Relaxed structures: I41/a BaMoO4(112) on R3m Sb2TeSe2(0001)

1 cell of BaMoO4(112) on 4 of Sb2TeSe2(0001), with [11-1] along [10-10]; the film is strained by +4.1% and −4.3% in the plane and +0.6% along its normal. The learned potential PET-MAD placed the film on the substrate, for up to three pairs of terminations. DFT then relaxed up to 6 Å on each side of the interface, with the rest of the substrate held and the rest of the film rigid, and the same atoms of each slab alone.

The interface (12 Ba, 12 Mo, 48 O, 24 Sb, 24 Se and 12 Te atoms), relaxed in r2SCAN+rVV10:
132
Lattice="0 7.1247 0 -8.227 0 0 0 0 64" pbc="T T F"
Se -8.222 2.375 7.676
Se -4.108 2.375 7.676
Se -6.165 5.937 7.676
Se -2.052 5.937 7.676
Sb -8.225 -0.001 9.171
Sb -4.111 -0.001 9.171
Sb -6.168 3.562 9.171
Sb -2.054 3.562 9.171
Se -6.165 1.19 11.002
Se -2.051 1.19 11.002
Se -8.221 4.752 11.002
Se -4.108 4.752 11.002
Sb -4.114 2.375 12.851
Sb 0 2.375 12.851
Sb -6.17 5.937 12.851
Sb -2.057 5.937 12.851
Te -4.114 0 14.62
Te 0 0 14.62
Te -6.17 3.562 14.62
Te -2.057 3.562 14.62
Se -6.17 1.188 17.608
Se -2.057 1.188 17.608
Se -4.114 4.75 17.608
Se 0 4.75 17.608
Sb -4.114 2.375 19.115
Sb 0 2.375 19.115
Sb -6.17 5.937 19.115
Sb -2.057 5.937 19.115
Se -4.114 0 20.922
Se 0 0 20.922
Se -6.17 3.562 20.922
Se -2.057 3.562 20.922
Sb -6.17 1.188 22.769
Sb -2.057 1.188 22.769
Sb -4.114 4.75 22.769
Sb 0 4.75 22.769
Te -4.114 2.375 24.539
Te 0 2.375 24.539
Te -6.17 5.937 24.539
Te -2.057 5.937 24.539
Se -4.114 0 27.527
Se 0 0 27.527
Se -6.17 3.562 27.527
Se -2.057 3.562 27.527
Sb -6.17 1.188 29.034
Sb -2.057 1.188 29.034
Sb -4.114 4.75 29.034
Sb 0 4.75 29.034
Se -6.139 5.933 30.848
Se -8.217 2.35 30.888
Se -4.14 2.411 30.876
Se -2.069 5.92 30.878
Sb -6.138 3.521 32.67
Sb -2.06 3.591 32.734
Sb -4.101 7.07 32.686
Sb -8.217 0.034 32.752
Te -6.16 1.181 34.469
Te -2.027 1.167 34.485
Te -0.016 4.732 34.524
Te -4.117 4.774 34.461
O -4.051 2.518 36.299
O -4.43 6.665 37.17
O -6.164 4.408 37.321
O -7.343 6.982 37.64
Ba -1.797 6.067 37.843
Ba -7.75 2.424 37.938
Mo -3.739 2.407 37.989
Mo -5.861 6.013 37.959
O -2.228 1.448 38.152
O -3.3 4.037 38.568
O -5.228 1.859 38.833
O -0.18 4.565 39.457
O -5.543 5.934 39.71
O -0.283 1.566 40.381
O -2.128 6.476 40.53
O -3.16 1.941 41.006
Mo -1.719 0.936 41.218
Mo -8.015 4.529 41.196
Ba -3.848 4.501 41.22
Ba -5.878 0.964 41.273
O -6.565 3.541 41.415
O -7.642 6.129 41.856
O -1.181 3.917 42.112
O -4.307 6.611 42.837
O -1.394 0.846 42.962
O -4.518 3.536 43.685
O -6.303 1.366 43.92
O -7.366 3.957 44.418
Mo -5.915 2.949 44.602
Ba -1.818 2.955 44.589
Ba -7.997 6.509 44.579
Mo -3.897 6.513 44.565
O -2.446 5.506 44.748
O -3.512 0.972 45.247
O -5.294 5.923 45.481
O -0.194 1.492 46.206
O -5.508 2.852 46.331
O -0.404 5.542 47.054
O -2.19 3.372 47.289
O -3.252 5.963 47.787
Mo -8.011 1.394 47.934
Ba -3.883 1.39 47.948
Ba -5.931 4.96 47.958
Mo -1.801 4.955 47.971
O -6.559 0.387 48.117
O -7.626 2.978 48.616
O -1.181 0.803 48.85
O -4.307 3.498 49.575
O -1.394 4.857 49.7
O -4.518 0.423 50.423
O -6.303 5.377 50.658
O -7.358 0.84 51.175
Ba -8.065 3.41 51.304
Mo -3.962 3.413 51.309
Mo -5.909 6.958 51.346
Ba -1.813 6.973 51.351
O -2.529 2.401 51.513
O -3.534 4.991 52.001
O -5.399 2.806 52.157
O -0.117 5.53 52.926
O -5.483 6.897 53.073
O -0.514 2.527 53.804
O -2.392 0.303 53.977
Ba -6.206 1.94 54.544
O -3.5 2.855 54.553
Mo -1.968 1.899 54.671
Ba -3.866 5.382 54.65
Mo -8.043 5.466 54.688
O -6.576 4.474 55.022
O -7.651 7.067 55.281
O -1.282 4.896 55.465
O -1.629 1.686 56.322

The strained slab of I41/a BaMoO4(112) alone (12 Ba, 12 Mo and 48 O atoms), relaxed in r2SCAN+rVV10:
72
Lattice="0 7.1247 0 -8.227 0 0 0 0 33.6" pbc="T T F"
O -4.048 2.67 6.758
O -4.416 6.618 7.62
O -6.255 4.436 7.807
O -7.337 7.032 8.079
Mo -3.721 2.474 8.416
Mo -5.87 6.035 8.407
Ba -1.829 6.123 8.413
O -2.192 1.513 8.548
Ba -7.709 2.437 8.524
O -3.293 4.077 9.092
O -5.181 1.865 9.289
O -0.207 4.602 9.998
O -5.557 5.966 10.166
O -0.285 1.564 10.91
O -2.152 6.503 11.065
O -3.153 1.967 11.551
Mo -8.012 4.547 11.725
Ba -3.874 4.516 11.718
Ba -5.846 0.969 11.77
Mo -1.721 0.955 11.759
O -6.564 3.542 11.901
O -7.619 6.142 12.39
O -1.171 3.932 12.646
O -4.297 6.627 13.371
O -1.384 0.861 13.496
O -4.508 3.552 14.219
O -6.294 1.382 14.454
O -7.356 3.972 14.952
Mo -5.905 2.964 15.136
Ba -1.808 2.97 15.123
Ba -7.987 6.524 15.113
Mo -3.887 6.528 15.099
O -2.436 5.521 15.282
O -3.502 0.988 15.781
O -5.284 5.938 16.015
O -0.184 1.508 16.739
O -5.498 2.867 16.866
O -0.394 5.557 17.588
O -2.18 3.387 17.823
O -3.242 5.978 18.321
Mo -8.001 1.409 18.468
Ba -3.873 1.405 18.482
Ba -5.921 4.976 18.491
Mo -1.791 4.97 18.505
O -6.549 0.402 18.651
O -7.616 2.993 19.15
O -1.171 0.819 19.384
O -4.297 3.513 20.108
O -1.384 4.873 20.234
O -4.508 0.438 20.957
O -6.294 5.393 21.192
O -7.348 0.855 21.709
Ba -8.055 3.426 21.838
Mo -3.952 3.429 21.843
Mo -5.899 6.973 21.88
Ba -1.804 6.988 21.885
O -2.519 2.416 22.047
O -3.524 5.007 22.535
O -5.389 2.822 22.692
O -0.108 5.545 23.46
O -5.473 6.912 23.607
O -0.504 2.543 24.338
O -2.382 0.319 24.511
Ba -6.196 1.956 25.078
O -3.49 2.871 25.086
Mo -1.958 1.915 25.205
Ba -3.856 5.398 25.184
Mo -8.034 5.481 25.222
O -6.566 4.489 25.556
O -7.641 7.082 25.815
O -1.272 4.912 25.999
O -1.619 1.701 26.856
